Relaxed surfaces of TaTi5C5 (Cm)

Miller indices refer to the conventional cell with roughly a = 5.3 Å, b = 9.2 Å, c = 5.3 Å, beta = 109.5°. A slab's termination, or an adsorbate's site, needn't be the most stable one. Unless it was free, the lattice is the bulk crystal's, which may come from another functional.

A (131) slab (20 C, 4 Ta and 20 Ti atoms), relaxed in r2SCAN with the first 22 atoms held:
44
Lattice="6.8801 0 0 2.7411 8.2803 0 0 0 21.6255" pbc="T T F"
C 4.8 0.708 6.239
C 0.693 2.076 6.229
C 6.155 4.811 6.248
C 2.058 6.195 6.207
Ti 8.125 4.195 6.344
C 4.771 7.59 6.281
Ti 9.567 8.276 6.303
Ti 2.681 1.244 6.392
Ti 5.593 2.67 6.386
Ta 4.122 5.643 6.41
Ti 6.91 6.922 6.399
Ti 4.729 0.751 8.434
Ti 6.148 4.805 8.377
C 2.758 1.376 8.468
Ta 0.719 2.169 8.47
C 5.488 2.764 8.47
C 1.369 4.137 8.471
C 4.121 5.52 8.483
Ti 8.893 6.085 8.472
C 6.873 6.898 8.462
Ti 4.883 7.527 8.498
Ti 3.48 3.468 8.571
C 4.837 0.685 10.641
Ti 2.726 1.36 10.566
Ti 5.487 2.644 10.62
Ti 4.044 5.583 10.595
C 2.073 6.204 10.629
Ta 6.929 6.977 10.628
Ti 0.048 0.007 10.717
C 7.571 2.093 10.662
C 3.47 3.466 10.664
Ti 1.439 4.11 10.653
C 4.815 7.583 10.662
Ti 7.478 2.145 12.715
Ta 3.524 3.57 12.712
Ti 8.916 6.192 12.715
Ti 4.806 7.448 12.719
C 0.032 0.017 12.835
Ti 4.959 0.629 12.76
Ti 6.265 4.847 12.814
C 4.164 5.512 12.833
C 5.511 2.758 12.887
C 1.401 4.121 12.9
C 6.874 6.919 12.893

A (131) slab with F added as an adsorbate (20 C, 1 F, 4 Ta and 20 Ti atoms), relaxed in r2SCAN with the first 22 atoms held:
45
Lattice="6.8801 0 0 2.7411 8.2803 0 0 0 21.6255" pbc="T T F"
C 5.506 2.757 6.232
C 1.4 4.116 6.222
C 6.867 6.92 6.228
C 0.03 0.019 6.273
Ti 4.952 0.631 6.35
Ti 6.257 4.844 6.314
C 4.16 5.51 6.287
Ti 7.476 2.142 6.4
Ta 3.519 3.567 6.416
Ti 8.913 6.189 6.403
Ti 4.802 7.448 6.402
Ti 0.056 0.021 8.377
C 4.825 0.69 8.478
C 0.696 2.072 8.465
Ti 5.468 2.637 8.477
C 3.448 3.451 8.487
Ti 1.459 4.08 8.45
Ti 4.045 5.584 8.515
C 2.075 6.209 8.481
Ta 6.916 7.003 8.479
C 4.804 7.597 8.478
Ti 2.723 1.358 8.571
Ti 3.473 3.455 10.53
Ta 7.582 2.15 10.633
Ti 8.871 6.103 10.628
Ti 4.89 7.547 10.609
Ti 4.743 0.724 10.666
C 2.752 1.374 10.683
C 5.479 2.753 10.667
C 8.245 4.139 10.669
Ti 6.158 4.817 10.704
C 4.104 5.537 10.68
C 6.886 6.91 10.655
Ti 2.675 1.238 12.73
Ti 5.602 2.652 12.722
Ta 4.127 5.697 12.717
Ti 6.915 6.931 12.717
Ti 6.816 0.007 12.827
Ti 8.084 4.206 12.766
C 4.775 7.605 12.845
C 4.811 0.692 12.879
C 7.552 2.071 12.897
C 6.15 4.819 12.863
C 8.925 6.206 12.916
F 3.407 3.408 13.018

A (10-1) slab (20 C, 4 Ta and 20 Ti atoms), relaxed in r2SCAN with the first 22 atoms held:
44
Lattice="6.1449 0 0 0 9.2566 0 0 0 21.6795" pbc="T T F"
Ti 3.069 0 6.326
C 4.611 1.545 6.3
C 1.556 1.573 6.259
C 4.631 4.628 6.289
C 1.556 7.683 6.259
C 4.611 7.712 6.3
Ti 3.152 2.97 6.438
Ti 6.081 2.999 6.396
Ti 3.152 6.287 6.438
Ti 6.081 6.258 6.396
Ta 0.025 0 6.466
Ti 4.627 4.628 8.381
C 0.018 0 8.51
Ti 1.507 1.629 8.478
Ti 4.671 1.64 8.544
C 0.009 3.081 8.512
C 3.099 3.076 8.513
C 0.009 6.175 8.512
C 3.099 6.181 8.513
Ti 1.507 7.628 8.478
Ti 4.671 7.616 8.544
Ta 1.553 4.628 8.618
Ti 0.022 0 10.577
Ti 3.046 3.021 10.642
Ti 3.046 6.236 10.642
C 1.551 1.553 10.687
C 4.639 1.564 10.698
Ti 0.068 3.019 10.697
C 1.553 4.628 10.694
Ti 0.068 6.238 10.697
C 1.551 7.704 10.687
C 4.639 7.692 10.698
Ta 3.09 0 10.779
Ti 1.55 4.628 12.744
Ti 1.624 1.657 12.789
Ti 4.571 1.668 12.757
Ta 4.657 4.628 12.772
Ti 1.624 7.6 12.789
Ti 4.571 7.589 12.757
C 3.086 0 12.881
C 0.021 3.062 12.945
C 3.1 3.09 12.901
C 0.021 6.194 12.945
C 3.1 6.167 12.901

A (10-1) slab (20 C, 4 Ta and 20 Ti atoms), relaxed in r2SCAN with the first 22 atoms held:
44
Lattice="6.1449 0 0 0 9.2566 0 0 0 21.6795" pbc="T T F"
C 0.026 3.059 6.229
C 0.026 6.197 6.229
C 3.093 0 6.281
C 3.106 3.089 6.271
C 3.106 6.168 6.271
Ti 1.63 1.654 6.375
Ti 4.576 1.664 6.412
Ti 1.556 4.628 6.437
Ta 4.66 4.628 6.406
Ti 1.63 7.603 6.375
Ti 4.576 7.593 6.412
Ta 3.098 0 8.381
C 1.554 1.547 8.487
C 4.644 1.552 8.486
Ti 0.072 2.988 8.455
Ti 3.052 3 8.521
C 1.562 4.628 8.489
Ti 0.072 6.268 8.455
Ti 3.052 6.257 8.521
C 1.554 7.709 8.487
C 4.644 7.704 8.486
Ti 0.027 0 8.618
Ti 4.676 1.621 10.613
Ta 1.559 4.628 10.571
Ti 4.676 7.636 10.613
C 0.026 0 10.678
Ti 1.516 1.607 10.666
C 0.01 3.073 10.663
C 3.1 3.063 10.68
C 0.01 6.184 10.663
C 3.1 6.194 10.68
Ti 1.516 7.65 10.666
Ti 4.629 4.628 10.787
Ta 0.034 0 12.715
Ti 3.156 2.963 12.737
Ti 3.156 6.294 12.737
Ti 3.075 0 12.848
Ti 6.087 2.994 12.77
Ti 6.087 6.262 12.77
C 4.616 1.542 12.873
C 1.563 1.57 12.916
C 4.639 4.628 12.878
C 1.563 7.687 12.916
C 4.616 7.715 12.873

A (10-1) slab with F added as an adsorbate (20 C, 1 F, 4 Ta and 20 Ti atoms), relaxed in r2SCAN with the first 22 atoms held:
45
Lattice="6.1449 0 0 0 9.2566 0 0 0 21.6795" pbc="T T F"
Ti 3.069 0 6.326
C 4.611 1.545 6.3
C 1.556 1.573 6.259
C 4.631 4.628 6.289
C 1.556 7.683 6.259
C 4.611 7.712 6.3
Ti 3.152 2.97 6.438
Ti 6.081 2.999 6.396
Ti 3.152 6.287 6.438
Ti 6.081 6.258 6.396
Ta 0.025 0 6.466
Ti 4.627 4.628 8.381
C 0.018 0 8.51
Ti 1.507 1.629 8.478
Ti 4.671 1.64 8.544
C 0.009 3.081 8.512
C 3.099 3.076 8.513
C 0.009 6.175 8.512
C 3.099 6.181 8.513
Ti 1.507 7.628 8.478
Ti 4.671 7.616 8.544
Ta 1.553 4.628 8.618
Ti 0.023 0 10.535
Ti 3.05 3.025 10.642
Ti 3.05 6.231 10.642
C 1.546 1.549 10.701
C 4.645 1.558 10.712
Ti 0.068 3.022 10.696
C 1.554 4.628 10.695
Ti 0.068 6.234 10.696
C 1.546 7.707 10.701
C 4.645 7.698 10.712
Ta 3.09 0 10.777
Ti 1.556 4.628 12.746
Ti 1.632 1.672 12.788
Ti 4.569 1.686 12.76
Ta 4.652 4.628 12.75
Ti 1.632 7.584 12.788
Ti 4.569 7.57 12.76
C 3.09 0 12.87
C 0.023 3.075 12.942
C 3.099 3.09 12.918
C 0.023 6.182 12.942
C 3.099 6.166 12.918
F 0.024 0.001 13.05
